Relaxed point defects in TiSe3TeLi3Na (Pnma)

Each is one defect in a periodic cell, named by the atoms that it adds and removes. Nearby atoms may have rearranged, and its site needn't be the most stable one. Unless it was free, the lattice is the bulk crystal's, which may come from another functional.

Te in place of one Ti atom (Li24Na8Se24Te9Ti7, charge -3, atomic moments summing to 0.6 μB), loosely relaxed in r2SCAN+rVV10:
72
Lattice="0 8.693 -7.0482 0 8.693 7.0482 14.6208 0 0" pbc="T T T"
Li 11.874 8.689 -6.023
Se 9.467 8.672 -5.301
Te 6.22 10.871 -5.251
Se 2.494 8.076 -5.246
Se 6.097 6.47 -4.963
Te 12.675 10.862 -4.664
Ti 8.828 10.87 -4.552
Li 8.605 6.438 -4.525
Li 4.684 8.664 -4.451
Na 0.064 8.721 -3.824
Li 10.053 8.72 -2.778
Li 10.05 13.023 -2.778
Ti 6.052 6.536 -2.594
Li 10.03 4.231 -2.466
Li 6.173 10.871 -2.53
Se 8.728 10.872 -2.152
Se 4.926 4.579 -1.859
Se 5.092 8.591 -1.858
Se 5.091 13.148 -1.856
Te 1.117 6.496 -1.788
Te 8.55 6.519 -1.757
Se 12.231 8.375 -1.658
Se 12.228 13.351 -1.657
Se 1.257 10.865 -1.647
Li 13.199 10.863 -1.649
Se 1.399 2.168 -1.498
Se 12.357 4.284 -1.513
Li 2.636 8.726 -1.107
Li 2.635 13.004 -1.104
Ti 13.283 6.398 -0.912
Ti 13.281 15.33 -0.916
Li 2.543 4.255 -0.656
Li 13.786 2.169 -0.319
Na 7.16 4.438 0.039
Na 7.366 8.722 0.025
Na 7.365 13.023 0.028
Na 7.158 17.3 0.04
Ti 1.206 10.862 0.726
Li 11.935 8.611 0.859
Li 11.938 13.116 0.859
Li 11.877 4.348 1.032
Li 1.117 6.743 0.973
Li 1.111 14.979 0.969
Se 13.246 6.52 1.473
Se 2.299 8.915 1.498
Se 2.297 12.811 1.5
Se 13.241 15.214 1.469
Te 13.347 10.863 1.57
Te 2.296 2.164 1.713
Se 9.468 4.375 1.746
Se 2.496 4.944 1.8
Te 6.043 10.87 1.83
Se 9.624 8.9 1.967
Se 9.626 12.841 1.967
Se 6.097 6.575 2.086
Li 8.604 6.609 2.524
Li 4.691 4.386 2.6
Li 4.53 8.569 2.622
Li 4.527 13.174 2.62
Ti 8.521 10.871 2.697
Na 0.065 4.311 3.228
Na 0.127 9.018 3.71
Na 0.132 12.701 3.713
Ti 6.052 6.511 4.456
Li 10.027 8.817 4.581
Li 5.862 10.87 4.656
Se 8.471 10.872 5.07
Se 4.926 8.468 5.191
Te 1.117 6.539 5.258
Te 8.55 6.529 5.292
Se 12.354 8.752 5.529
Li 2.541 8.775 6.396

Na in place of one Se atom (Li24Na9Se23Te8Ti8, charge +1), loosely relaxed in r2SCAN+rVV10:
72
Lattice="0 8.693 -7.0482 0 8.693 7.0482 14.6208 0 0" pbc="T T T"
Li 11.83 8.612 -6.126
Te 6.023 10.884 -5.263
Se 9.428 8.855 -5.165
Te 13.269 10.811 -5.226
Se 5.939 6.572 -4.976
Li 8.548 6.387 -4.682
Na 3.701 8.779 -4.604
Ti 8.556 10.987 -4.505
Li 7.067 8.714 -3.711
Na 14.499 8.635 -3.554
Li 9.972 4.289 -2.676
Ti 5.902 6.44 -2.596
Li 9.997 8.804 -2.626
Li 9.957 13.014 -2.608
Li 5.886 11.014 -2.42
Se 8.471 10.859 -2.125
Se 4.92 4.421 -1.879
Te 8.448 6.546 -1.884
Se 5.017 8.559 -1.914
Se 4.922 13.281 -1.87
Te 1.225 6.52 -1.829
Se 12.275 8.507 -1.66
Se 12.277 13.186 -1.663
Te 1.163 15.228 -1.705
Se 12.271 4.498 -1.644
Se 1.202 2.141 -1.504
Se 1.251 10.834 -1.498
Li 13.291 10.847 -1.098
Li 13.236 2.148 -1.033
Li 2.589 4.26 -0.925
Ti 13.334 6.506 -0.939
Li 2.653 8.738 -0.898
Li 2.594 12.968 -0.933
Ti 13.263 15.218 -0.918
Na 7.281 4.352 -0.038
Na 7.251 8.624 0.04
Na 7.242 13.065 -0.021
Ti 1.118 2.27 0.872
Li 11.968 4.41 0.925
Li 11.915 8.61 0.897
Ti 1.223 10.833 0.891
Li 11.931 13.069 0.893
Li 1.295 6.505 1.013
Li 1.123 15.032 1.023
Se 13.355 6.521 1.442
Se 13.257 15.212 1.475
Se 2.255 8.827 1.644
Se 2.255 12.851 1.64
Se 2.289 4.193 1.669
Te 13.344 10.845 1.708
Te 6.03 10.868 1.708
Se 9.607 4.283 1.837
Se 9.575 8.854 1.845
Se 9.585 12.848 1.8
Se 6.029 6.527 2.033
Li 8.582 6.561 2.487
Li 4.588 4.468 2.607
Li 4.593 8.633 2.56
Ti 8.527 10.862 2.561
Li 4.574 13.055 2.576
Na 14.578 4.356 3.521
Na 14.513 8.656 3.482
Na 14.574 12.96 3.545
Ti 6.012 6.555 4.418
Li 9.931 8.774 4.412
Li 5.967 10.857 4.495
Se 8.524 10.901 4.948
Se 4.967 8.57 5.138
Te 8.497 6.536 5.282
Se 12.227 8.536 5.406
Li 2.612 8.768 5.94
Na 7.286 8.828 6.904

Na in place of one Se atom (Li24Na9Se23Te8Ti8, charge +3), loosely relaxed in r2SCAN+rVV10:
72
Lattice="0 8.693 -7.0482 0 8.693 7.0482 14.6208 0 0" pbc="T T T"
Li 11.913 8.644 -6.249
Se 2.249 8.89 -5.353
Se 9.632 8.845 -5.257
Se 5.984 6.393 -5.171
Li 8.624 6.483 -4.754
Li 4.716 8.541 -4.766
Ti 8.665 10.868 -4.507
Na 14.242 8.634 -3.545
Na 0.052 4.544 -3.417
Na 3.234 10.867 -3.278
Ti 6.053 6.581 -2.778
Li 10.014 4.28 -2.671
Li 10.123 8.677 -2.713
Li 10.123 13.059 -2.711
Li 6.28 10.867 -2.512
Se 5.015 8.628 -2.101
Se 8.768 10.868 -2.091
Se 5.016 13.107 -2.101
Te 8.529 6.54 -1.934
Se 4.916 4.726 -1.775
Se 12.322 4.653 -1.703
Te 1.237 6.776 -1.615
Te 1.235 14.959 -1.621
Se 1.235 2.172 -1.524
Se 12.27 8.686 -1.341
Se 12.271 13.045 -1.341
Li 13.24 2.173 -1.225
Li 2.506 4.315 -0.963
Ti 13.323 6.628 -0.811
Ti 13.322 15.104 -0.812
Li 3.881 7.087 -0.424
Li 3.886 14.651 -0.422
Li 10.772 10.867 -0.281
Na 7.399 4.337 -0.111
Na 7.308 8.739 -0.107
Na 7.311 12.993 -0.108
Li 11.913 4.394 0.799
Ti 1.178 2.172 0.856
Li 1.179 6.476 1.175
Li 12.049 8.552 1.232
Li 12.049 13.181 1.232
Li 1.179 15.254 1.172
Ti 1.227 10.863 1.293
Se 13.304 6.435 1.572
Se 2.293 8.822 1.627
Se 2.293 12.906 1.625
Se 13.305 15.299 1.573
Te 6.134 2.175 1.729
Te 13.316 2.172 1.658
Se 2.249 4.146 1.697
Se 9.615 8.935 1.749
Se 9.615 12.8 1.75
Se 9.633 4.198 1.792
Te 6.006 10.867 1.789
Se 5.987 6.644 1.884
Te 13.421 10.866 2.014
Li 4.715 4.5 2.285
Li 8.626 6.559 2.297
Ti 8.503 10.867 2.596
Li 4.578 8.684 2.7
Li 4.577 13.047 2.698
Na 14.242 4.403 3.503
Na 0.051 8.495 3.63
Ti 6.064 6.456 4.274
Li 10.011 8.758 4.378
Li 5.943 10.867 4.65
Se 8.551 10.868 4.969
Te 8.52 6.499 5.117
Se 4.918 8.307 5.274
Se 12.321 8.388 5.345
Li 2.507 8.724 6.083
Na 7.403 8.705 6.931

Na in place of one Se atom (Li24Na9Se23Te8Ti8, charge +2, atomic moments summing to 0.8 μB), loosely relaxed in r2SCAN+rVV10:
72
Lattice="0 8.693 -7.0482 0 8.693 7.0482 14.6208 0 0" pbc="T T T"
Li 11.915 8.688 -6.205
Se 9.614 8.841 -5.257
Se 2.263 8.898 -5.289
Te 6.122 10.866 -5.276
Te 13.34 10.865 -5.283
Se 6.083 6.409 -5.089
Li 8.653 6.476 -4.694
Li 4.734 8.497 -4.718
Ti 8.662 10.866 -4.493
Na 14.29 8.579 -3.518
Na 0.027 4.348 -3.431
Na 3.268 10.866 -3.253
Li 10.013 4.247 -2.689
Ti 6.06 6.527 -2.71
Li 10.054 8.649 -2.73
Li 10.056 13.082 -2.731
Li 6.293 10.864 -2.46
Se 5.046 8.634 -2.083
Se 8.799 10.867 -2.079
Se 5.045 13.094 -2.082
Te 8.548 6.496 -1.878
Se 4.991 4.576 -1.846
Se 12.301 4.525 -1.676
Te 1.185 6.615 -1.674
Te 1.186 15.123 -1.68
Se 1.249 2.173 -1.446
Se 12.213 8.549 -1.441
Se 12.214 13.183 -1.443
Li 13.268 2.175 -1.085
Li 2.621 4.308 -0.909
Ti 13.285 6.531 -0.843
Ti 13.281 15.205 -0.846
Li 3.263 7.969 -0.504
Li 3.269 13.777 -0.503
Li 10.969 10.867 -0.38
Na 7.375 4.299 -0.105
Na 7.317 8.677 -0.08
Na 7.317 13.053 -0.083
Li 11.917 4.353 0.844
Ti 1.189 2.172 0.925
Li 12.068 8.543 1.142
Li 12.068 13.192 1.139
Li 1.184 6.478 1.168
Li 1.181 15.257 1.163
Ti 1.37 10.869 1.265
Se 13.291 6.418 1.543
Se 13.29 15.318 1.541
Se 2.354 8.715 1.714
Se 9.647 8.915 1.74
Te 6.048 10.864 1.695
Te 13.417 10.87 1.72
Se 9.648 12.816 1.74
Se 2.354 13.023 1.712
Se 2.261 4.14 1.762
Se 9.615 4.198 1.789
Se 6.085 6.623 1.962
Li 4.732 4.539 2.333
Li 8.655 6.56 2.355
Ti 8.541 10.865 2.545
Li 4.655 8.672 2.66
Li 4.653 13.055 2.658
Na 14.293 4.459 3.531
Na 0.022 8.7 3.614
Ti 6.065 6.507 4.342
Li 10.009 8.79 4.359
Li 5.965 10.863 4.546
Se 8.547 10.867 4.92
Te 8.544 6.54 5.168
Se 4.992 8.455 5.204
Se 12.297 8.521 5.371
Li 2.621 8.734 6.136
Na 7.376 8.739 6.942

Na in place of one Se atom (Li24Na9Se23Te8Ti8, charge +4, atomic moments summing to 0.5 μB), relaxed in r2SCAN+rVV10:
72
Lattice="0 8.693 -7.0482 0 8.693 7.0482 14.6208 0 0" pbc="T T T"
Li 11.897 8.639 -6.253
Se 9.623 8.844 -5.257
Se 2.231 8.896 -5.324
Li 8.622 6.476 -4.781
Li 4.707 8.538 -4.76
Ti 8.653 10.868 -4.511
Na 14.228 8.631 -3.558
Na 0.075 4.512 -3.425
Na 3.24 10.868 -3.261
Ti 6.065 6.582 -2.792
Li 10.007 4.265 -2.703
Li 10.125 8.702 -2.733
Li 10.127 13.049 -2.735
Li 6.262 10.873 -2.509
Se 5.004 8.616 -2.106
Se 8.764 10.874 -2.094
Se 5.005 13.12 -2.104
Te 8.535 6.534 -1.954
Se 4.919 4.733 -1.784
Se 12.338 4.684 -1.713
Te 1.253 6.776 -1.597
Te 1.252 14.955 -1.598
Se 1.216 2.175 -1.502
Se 12.275 8.687 -1.315
Se 12.286 13.042 -1.323
Li 13.214 2.166 -1.199
Li 2.565 4.264 -0.906
Ti 13.329 6.633 -0.782
Ti 13.328 15.103 -0.793
Li 3.986 7.051 -0.36
Li 3.974 14.688 -0.377
Li 10.685 10.876 -0.208
Na 7.391 4.332 -0.118
Na 7.317 8.738 -0.128
Na 7.316 12.993 -0.14
Li 11.901 4.4 0.798
Ti 1.149 2.171 0.882
Li 1.198 6.454 1.206
Ti 1.206 10.867 1.177
Li 12.036 13.196 1.246
Li 1.192 15.272 1.197
Li 12.029 8.533 1.258
Se 13.316 6.43 1.591
Se 2.293 8.841 1.565
Se 2.288 12.888 1.587
Se 13.311 15.301 1.586
Te 6.117 2.173 1.728
Te 13.285 2.176 1.668
Se 2.235 4.137 1.726
Se 9.603 8.934 1.738
Se 9.606 12.792 1.728
Se 9.621 4.193 1.776
Te 5.993 10.868 1.773
Se 5.977 6.648 1.867
Se 5.975 15.083 1.865
Te 13.413 10.863 1.997
Li 4.713 4.502 2.296
Li 8.62 6.553 2.28
Ti 8.489 10.865 2.584
Li 4.57 8.684 2.697
Li 4.575 13.047 2.695
Na 14.242 4.398 3.501
Na 0.081 8.525 3.628
Ti 6.066 6.462 4.261
Li 10.004 8.768 4.355
Li 5.936 10.861 4.642
Se 8.546 10.874 4.957
Te 8.532 6.502 5.1
Se 4.915 8.314 5.265
Se 12.333 8.366 5.332
Li 2.557 8.768 6.134
Na 7.407 8.714 6.921

Na in place of one Te atom (Li24Na9Se24Te7Ti8, charge +1), loosely relaxed in r2SCAN+rVV10:
72
Lattice="0 8.693 -7.0482 0 8.693 7.0482 14.6208 0 0" pbc="T T T"
Li 11.833 8.346 -6.265
Se 2.288 8.807 -5.428
Te 6.081 10.87 -5.212
Se 6.102 6.537 -4.97
Se 9.729 8.924 -5.032
Li 8.663 6.51 -4.52
Li 4.615 8.602 -4.43
Ti 8.525 10.868 -4.333
Na 11.845 10.866 -3.915
Na 0.115 8.791 -3.569
Na 0.116 12.946 -3.567
Li 9.989 4.271 -2.634
Ti 6.056 6.5 -2.588
Li 9.878 8.701 -2.425
Li 5.961 10.867 -2.389
Li 9.881 13.032 -2.424
Se 8.553 10.868 -1.96
Se 4.998 4.497 -1.874
Se 5.018 8.51 -1.864
Se 5.017 13.224 -1.864
Te 1.232 6.55 -1.81
Se 12.348 8.677 -1.8
Se 12.352 13.057 -1.798
Se 12.322 4.56 -1.678
Te 8.553 6.465 -1.709
Te 8.551 15.267 -1.71
Se 1.128 2.172 -1.496
Se 1.332 10.865 -1.466
Li 13.21 2.173 -1.172
Li 2.636 4.268 -0.977
Ti 13.363 6.611 -1.019
Li 13.451 10.865 -0.967
Ti 13.366 15.122 -1.016
Li 2.704 8.748 -0.907
Li 2.703 12.984 -0.906
Na 7.313 0.041 0.026
Na 7.313 4.307 0.024
Na 7.256 8.617 0.076
Na 7.256 13.116 0.075
Li 11.837 4.69 0.78
Li 11.925 8.729 0.825
Li 11.928 13.002 0.829
Ti 1.34 2.174 0.88
Ti 1.314 10.864 0.928
Li 1.302 6.549 1.002
Li 1.303 15.185 1.006
Se 13.342 6.617 1.363
Se 13.344 15.116 1.366
Se 2.287 4.236 1.618
Se 2.336 8.844 1.649
Se 2.333 12.886 1.65
Te 6.077 10.868 1.767
Te 13.417 10.864 1.759
Se 9.624 8.851 1.86
Se 9.624 12.884 1.86
Se 9.733 4.117 2.018
Se 6.103 6.501 2.079
Li 8.665 6.53 2.529
Li 4.613 4.441 2.619
Li 4.667 8.616 2.601
Ti 8.578 10.867 2.592
Li 4.665 13.117 2.6
Na 0.021 8.692 3.494
Na 0.02 13.037 3.493
Li 9.989 8.77 4.416
Ti 6.057 6.539 4.461
Li 6.004 10.866 4.558
Se 8.583 10.868 4.982
Te 1.235 6.494 5.242
Se 5 8.542 5.175
Se 12.322 8.478 5.374
Li 2.639 8.774 6.075

Na in place of one Te atom (Li24Na9Se24Te7Ti8, charge +3), loosely relaxed in r2SCAN+rVV10:
72
Lattice="0 8.693 -7.0482 0 8.693 7.0482 14.6208 0 0" pbc="T T T"
Na 7.255 8.622 -6.891
Se 2.191 8.96 -5.396
Te 6.059 10.869 -5.194
Se 9.679 8.888 -5.114
Se 6.1 6.515 -4.917
Li 8.635 6.486 -4.477
Li 4.643 8.599 -4.353
Ti 8.55 10.868 -4.356
Na 0.107 4.585 -3.628
Na 14.553 8.638 -3.406
Na 14.55 13.088 -3.407
Li 10.134 4.333 -2.702
Ti 6.116 6.5 -2.535
Li 10.038 8.761 -2.512
Li 10.041 12.974 -2.513
Li 6.015 10.867 -2.374
Se 8.61 10.869 -1.997
Se 5.115 4.47 -1.828
Se 5.06 8.495 -1.805
Se 5.059 13.238 -1.805
Te 1.341 6.533 -1.697
Te 8.652 6.481 -1.694
Te 1.347 15.192 -1.695
Te 8.65 15.248 -1.692
Se 1.472 2.166 -1.616
Se 12.352 8.407 -1.466
Se 12.356 13.315 -1.467
Se 12.397 4.399 -1.449
Se 1.141 10.863 -1.413
Li 2.799 4.331 -0.935
Li 2.72 8.828 -0.923
Li 2.723 12.897 -0.919
Ti 13.509 6.437 -0.788
Li 13.226 10.861 -0.826
Ti 13.505 15.288 -0.787
Na 10.898 2.173 0.057
Na 7.361 8.667 0.052
Na 7.361 13.064 0.052
Na 7.254 4.417 0.156
Li 10.792 5.701 0.247
Li 10.795 16.034 0.257
Ti 1.279 2.168 0.688
Ti 1.328 10.862 0.979
Li 1.434 6.561 1.079
Li 12.143 8.617 1.102
Li 12.144 13.108 1.1
Li 1.43 15.165 1.082
Se 13.436 6.422 1.578
Se 13.434 15.306 1.579
Se 2.188 4.071 1.65
Se 2.422 8.876 1.651
Se 2.42 12.849 1.653
Se 9.736 8.801 1.833
Te 6.25 10.866 1.836
Se 9.737 12.933 1.832
Se 9.681 4.154 1.934
Te 13.481 10.86 2.007
Se 6.102 6.521 2.132
Li 8.637 6.552 2.572
Ti 8.764 10.867 2.577
Li 4.639 4.442 2.695
Li 4.749 8.672 2.656
Li 4.748 13.059 2.657
Na 0.11 8.443 3.422
Li 10.13 8.705 4.348
Ti 6.117 6.537 4.514
Li 6.209 10.866 4.631
Li 13.429 10.862 4.911
Se 8.813 10.868 4.971
Se 5.119 8.567 5.22
Se 12.394 8.635 5.601
Li 2.806 8.7 6.116

Na in place of one Te atom (Li24Na9Se24Te7Ti8, charge +2, atomic moments summing to 0.7 μB), loosely relaxed in r2SCAN+rVV10:
72
Lattice="0 8.693 -7.0482 0 8.693 7.0482 14.6208 0 0" pbc="T T T"
Na 7.251 8.612 -6.891
Se 2.297 8.764 -5.294
Te 6.089 10.867 -5.192
Se 9.686 8.886 -5.116
Se 6.128 6.511 -4.907
Li 8.651 6.49 -4.47
Li 4.643 8.592 -4.352
Ti 8.562 10.866 -4.356
Na 0.112 4.522 -3.591
Na 14.558 8.669 -3.545
Li 10.105 4.332 -2.707
Ti 6.121 6.501 -2.526
Li 10.046 8.766 -2.513
Li 10.048 12.967 -2.514
Li 6.019 10.866 -2.378
Se 8.608 10.868 -1.996
Se 5.093 4.488 -1.818
Se 5.072 8.497 -1.795
Se 5.071 13.234 -1.795
Te 8.657 6.488 -1.685
Te 1.311 6.555 -1.722
Te 1.307 15.172 -1.716
Te 8.655 15.24 -1.68
Se 12.369 8.49 -1.552
Se 12.373 13.237 -1.552
Se 1.392 2.167 -1.504
Se 12.349 4.451 -1.529
Se 1.192 10.862 -1.413
Li 2.747 4.337 -0.887
Ti 13.474 6.484 -0.854
Li 2.713 8.814 -0.923
Li 13.293 10.863 -0.869
Li 2.712 12.914 -0.921
Ti 13.474 15.244 -0.856
Na 10.954 2.172 0.065
Na 7.341 8.655 0.067
Na 7.341 13.072 0.066
Na 7.252 4.425 0.156
Li 10.864 5.665 0.289
Li 10.867 16.066 0.297
Ti 1.594 2.17 0.872
Li 12.114 8.673 1.019
Ti 1.328 10.863 0.976
Li 12.114 13.054 1.017
Li 1.378 6.56 1.075
Li 1.376 15.169 1.078
Se 13.358 6.479 1.511
Se 13.355 15.249 1.509
Se 2.411 8.865 1.653
Se 2.409 12.863 1.654
Se 2.296 4.27 1.751
Se 9.713 8.814 1.83
Te 6.212 10.864 1.847
Se 9.714 12.919 1.828
Se 9.688 4.152 1.933
Te 13.471 10.865 1.985
Se 6.128 6.523 2.143
Li 8.652 6.547 2.58
Ti 8.728 10.866 2.582
Li 4.641 4.446 2.696
Li 4.721 8.646 2.662
Li 4.72 13.083 2.662
Na 14.562 4.364 3.506
Na 0.113 8.514 3.458
Li 10.099 8.705 4.344
Ti 6.122 6.535 4.523
Li 6.167 10.865 4.646
Se 8.785 10.868 4.979
Li 13.511 10.862 5.148
Se 5.094 8.547 5.229
Se 12.346 8.582 5.521
Li 2.75 8.694 6.165

Na in place of one Ti atom (Li24Na9Se24Te8Ti7, charge -3), loosely relaxed in r2SCAN+rVV10:
72
Lattice="0 8.693 -7.0482 0 8.693 7.0482 14.6208 0 0" pbc="T T T"
Na 7.18 8.631 -6.999
Li 11.969 8.76 -6.049
Te 5.981 10.866 -5.259
Se 2.434 8.301 -5.23
Se 9.502 8.842 -5.221
Se 6.16 6.464 -4.979
Te 13.155 10.863 -4.896
Li 8.683 6.488 -4.533
Ti 8.5 10.866 -4.475
Li 4.629 8.512 -4.429
Na 0.009 8.508 -3.753
Li 9.978 8.776 -2.679
Li 9.981 12.956 -2.678
Ti 6.097 6.496 -2.601
Li 10.034 4.214 -2.511
Li 5.965 10.865 -2.472
Se 8.545 10.868 -2.081
Se 4.956 4.554 -1.882
Te 1.13 6.446 -1.772
Se 5.089 8.511 -1.845
Se 5.089 13.219 -1.845
Te 8.599 6.493 -1.736
Se 12.243 8.416 -1.73
Se 1.331 10.862 -1.714
Se 12.247 13.313 -1.729
Te 8.596 15.238 -1.735
Se 12.348 4.313 -1.58
Li 13.308 10.862 -1.647
Se 1.438 2.171 -1.532
Li 2.622 8.689 -1.166
Li 2.621 13.038 -1.167
Ti 13.279 6.418 -0.948
Ti 13.284 15.312 -0.948
Li 13.729 2.169 -0.616
Li 2.535 4.236 -0.636
Na 7.182 4.405 0.048
Na 7.352 8.691 0.031
Na 7.352 13.041 0.029
Ti 1.264 10.863 0.663
Li 11.947 8.641 0.805
Li 11.951 13.083 0.806
Li 11.97 4.275 1.001
Li 1.214 6.638 1.016
Li 1.214 15.091 1.019
Na 1.556 2.171 1.426
Se 13.232 6.542 1.43
Se 2.335 8.904 1.435
Se 2.333 12.823 1.435
Se 13.229 15.189 1.429
Te 13.389 10.859 1.506
Se 9.503 4.196 1.828
Se 2.433 4.736 1.818
Te 6.058 10.867 1.8
Se 9.636 8.889 1.936
Se 9.636 12.842 1.936
Se 6.162 6.572 2.07
Li 8.685 6.549 2.517
Li 4.629 4.527 2.62
Li 4.543 8.549 2.584
Li 4.539 13.183 2.584
Ti 8.533 10.865 2.662
Na 0.008 4.529 3.295
Na 0.227 9.05 3.678
Na 0.224 12.671 3.675
Ti 6.096 6.541 4.448
Li 10.033 8.823 4.538
Li 5.868 10.866 4.604
Se 8.476 10.866 5.037
Se 4.958 8.483 5.168
Te 1.128 6.588 5.281
Se 12.349 8.72 5.466
Li 2.534 8.797 6.411

Na in place of one Ti atom (Li24Na9Se24Te8Ti7, charge -2, atomic moments summing to 0.6 μB), loosely relaxed in r2SCAN+rVV10:
72
Lattice="0 8.693 -7.0482 0 8.693 7.0482 14.6208 0 0" pbc="T T T"
Na 7.197 8.654 -7.007
Li 11.953 8.729 -6.084
Te 5.973 10.866 -5.26
Se 2.38 8.272 -5.224
Se 9.521 8.851 -5.208
Se 6.15 6.468 -4.977
Te 13.16 10.864 -4.946
Li 8.68 6.487 -4.538
Ti 8.501 10.866 -4.468
Li 4.629 8.51 -4.447
Na 14.567 8.482 -3.733
Li 9.957 8.764 -2.66
Li 9.959 12.967 -2.661
Ti 6.094 6.493 -2.601
Li 10.027 4.222 -2.533
Li 5.969 10.865 -2.468
Se 8.547 10.867 -2.075
Se 4.962 4.54 -1.882
Se 5.075 8.509 -1.865
Se 5.071 13.22 -1.867
Te 1.178 6.463 -1.774
Te 8.583 6.489 -1.738
Se 12.258 8.425 -1.744
Se 1.319 10.862 -1.693
Se 12.258 13.302 -1.742
Te 8.58 15.238 -1.738
Se 12.358 4.34 -1.607
Li 13.316 10.863 -1.575
Se 1.423 2.169 -1.44
Li 2.645 8.715 -1.119
Li 2.642 13.012 -1.118
Ti 13.303 6.432 -0.959
Ti 13.3 15.295 -0.956
Li 13.646 2.169 -0.669
Li 2.595 4.251 -0.689
Na 7.197 4.384 0.041
Na 7.344 8.692 0.032
Na 7.342 13.04 0.032
Ti 1.249 10.863 0.683
Li 11.943 8.651 0.804
Li 11.944 13.076 0.805
Li 11.955 4.308 0.965
Li 1.194 6.701 1.014
Li 1.192 15.031 1.017
Se 13.24 6.549 1.415
Se 13.236 15.182 1.417
Na 1.584 2.174 1.485
Se 2.333 8.921 1.476
Te 13.396 10.863 1.543
Se 2.329 12.808 1.478
Se 9.522 4.188 1.839
Se 2.379 4.768 1.819
Te 6.06 10.866 1.792
Se 9.641 8.882 1.923
Se 9.64 12.847 1.922
Se 6.151 6.568 2.072
Li 8.679 6.549 2.511
Li 4.628 4.528 2.598
Li 4.57 8.571 2.583
Li 4.568 13.16 2.583
Ti 8.549 10.865 2.65
Na 14.568 4.555 3.316
Na 0.223 9.034 3.691
Na 0.22 12.689 3.692
Ti 6.091 6.542 4.448
Li 10.025 8.814 4.517
Li 5.903 10.865 4.592
Se 8.495 10.866 5.03
Se 4.963 8.495 5.168
Te 1.178 6.571 5.278
Se 12.358 8.694 5.439
Li 2.595 8.778 6.358

Li in place of one Se atom (Li25Na8Se23Te8Ti8, charge +1), loosely relaxed in r2SCAN+rVV10:
72
Lattice="0 8.693 -7.0482 0 8.693 7.0482 14.6208 0 0" pbc="T T T"
Li 11.854 8.588 -6.098
Se 9.425 8.875 -5.191
Te 13.311 10.765 -5.194
Se 5.868 6.644 -5.012
Li 8.499 6.419 -4.734
Li 4.21 8.693 -4.52
Ti 8.536 11.004 -4.541
Li 7.152 8.747 -3.632
Na 14.6 8.646 -3.489
Na 14.572 13.037 -3.516
Li 9.961 4.326 -2.675
Ti 5.859 6.486 -2.627
Li 10.021 8.828 -2.648
Li 9.959 13.038 -2.635
Li 5.857 11.051 -2.471
Se 8.449 10.868 -2.154
Se 4.95 8.611 -1.982
Se 4.892 4.464 -1.912
Te 8.398 6.595 -1.919
Se 4.914 13.311 -1.88
Te 1.198 6.462 -1.794
Se 12.274 8.472 -1.658
Te 1.173 15.21 -1.679
Se 12.261 4.443 -1.622
Se 12.268 13.182 -1.644
Se 1.248 2.091 -1.455
Se 1.208 10.821 -1.494
Li 13.252 10.833 -1.085
Li 13.286 2.117 -0.996
Li 2.588 4.234 -0.897
Ti 13.315 6.462 -0.922
Li 2.595 8.714 -0.933
Li 2.587 12.93 -0.934
Ti 13.276 15.204 -0.894
Na 7.247 4.396 -0.058
Na 7.267 13.037 -0.102
Na 7.206 8.66 0.044
Ti 1.178 2.234 0.921
Li 11.973 4.349 0.947
Li 11.901 8.579 0.903
Ti 1.197 10.8 0.892
Li 11.93 13.063 0.916
Li 1.265 6.473 1.027
Li 1.163 15.019 1.055
Se 13.326 6.486 1.46
Se 13.284 15.193 1.496
Se 2.238 8.795 1.622
Se 2.238 12.806 1.641
Se 2.291 4.202 1.69
Te 13.321 10.813 1.731
Te 6.016 10.906 1.697
Te 5.988 2.189 1.758
Se 9.588 4.303 1.811
Se 9.558 8.893 1.842
Se 9.562 12.885 1.796
Se 6.029 6.546 2.01
Li 8.583 6.591 2.473
Li 4.578 8.65 2.536
Li 4.55 13.09 2.54
Li 4.587 4.487 2.597
Ti 8.506 10.896 2.555
Na 14.537 8.626 3.509
Na 14.568 12.946 3.547
Ti 6.01 6.578 4.398
Li 9.947 8.82 4.418
Li 5.939 10.894 4.482
Se 8.499 10.939 4.941
Se 4.967 8.592 5.105
Te 8.503 6.563 5.266
Se 12.24 8.523 5.432
Li 2.664 8.712 6.055
Na 7.269 8.847 6.881

Li in place of one Se atom (Li25Na8Se23Te8Ti8, charge +3), loosely relaxed in r2SCAN+rVV10:
72
Lattice="0 8.693 -7.0482 0 8.693 7.0482 14.6208 0 0" pbc="T T T"
Li 11.889 8.642 -6.207
Se 2.255 8.925 -5.31
Se 9.589 8.859 -5.237
Li 8.62 6.478 -4.741
Li 4.728 8.474 -4.745
Ti 8.611 10.868 -4.474
Li 3.43 10.866 -3.989
Na 14.303 8.646 -3.471
Na 14.302 13.083 -3.474
Na 0.044 4.484 -3.398
Ti 6.062 6.555 -2.765
Li 10.008 4.281 -2.671
Li 10.098 8.682 -2.693
Li 10.103 13.05 -2.693
Li 6.181 10.866 -2.475
Se 5 8.597 -2.128
Se 8.722 10.867 -2.066
Se 4.999 13.133 -2.127
Te 8.519 6.531 -1.923
Se 4.91 4.7 -1.771
Se 12.306 4.622 -1.669
Te 1.227 6.71 -1.589
Te 1.23 15.021 -1.596
Se 1.177 2.173 -1.481
Se 12.261 8.652 -1.337
Se 12.263 13.076 -1.337
Li 13.184 2.173 -1.146
Li 2.518 4.281 -0.943
Ti 13.315 6.595 -0.79
Ti 13.314 15.136 -0.791
Li 3.848 7.126 -0.428
Li 3.856 14.619 -0.431
Li 10.796 10.866 -0.272
Na 7.378 4.334 -0.121
Na 7.308 8.731 -0.114
Na 7.308 13 -0.114
Li 11.89 4.395 0.841
Ti 1.119 2.171 0.891
Li 1.182 6.479 1.205
Li 12.053 8.538 1.231
Ti 1.252 10.864 1.18
Li 12.053 13.195 1.231
Li 1.182 15.25 1.201
Se 13.31 6.421 1.599
Se 2.296 8.832 1.627
Se 2.296 12.897 1.623
Se 13.311 15.312 1.599
Te 6.067 2.174 1.735
Te 13.286 2.173 1.73
Se 2.254 4.11 1.74
Se 9.622 8.935 1.749
Se 9.59 4.184 1.812
Te 6.014 10.866 1.775
Se 9.621 12.801 1.751
Se 5.997 6.674 1.888
Te 13.446 10.867 1.929
Se 5.996 15.056 1.887
Li 4.725 4.566 2.305
Li 8.621 6.564 2.309
Ti 8.51 10.867 2.592
Li 4.575 8.702 2.707
Li 4.574 13.029 2.704
Na 0.041 8.554 3.65
Ti 6.06 6.481 4.282
Li 10.007 8.762 4.376
Li 5.946 10.868 4.636
Se 8.546 10.869 4.966
Te 8.526 6.509 5.128
Se 4.911 8.335 5.281
Se 12.304 8.419 5.38
Li 2.518 8.759 6.103
Na 7.381 8.714 6.925
